Relaxed structures from a DFT study of a free-standing 1.48 nm thick (100) film of TiN (Fm-3m); 7 atomic layers

They can include metastable forms, forms that only their symmetry keeps from distorting, and reference structures, such as a clean host or a free molecule. Many lattices were held, and may come from another functional.

A film (7 N and 7 Ti atoms), relaxed in PBEsol:
14
Lattice="2.9943 0 0 0 2.9943 0 0 0 27.7" pbc="T T F"
N 1.497 1.497 7.493
Ti 0 0 7.658
N 0 0 9.638
Ti 1.497 1.497 9.659
Ti 0 0 11.747
N 1.497 1.497 11.753
N 0 0 13.85
Ti 1.497 1.497 13.85
N 1.497 1.497 15.947
Ti 0 0 15.953
Ti 1.497 1.497 18.041
N 0 0 18.062
Ti 0 0 20.042
N 1.497 1.497 20.207

A film (7 N and 7 Ti atoms), relaxed in r2SCAN:
14
Lattice="2.9943 0 0 0 2.9943 0 0 0 27.7" pbc="T T F"
N 1.497 1.497 7.434
Ti 0 0 7.598
N 0 0 9.597
Ti 1.497 1.497 9.619
Ti 0 0 11.724
N 1.497 1.497 11.734
N 0 0 13.85
Ti 1.497 1.497 13.85
Ti 0 0 15.976
N 1.497 1.497 15.966
N 0 0 18.103
Ti 1.497 1.497 18.081
Ti 0 0 20.102
N 1.497 1.497 20.266
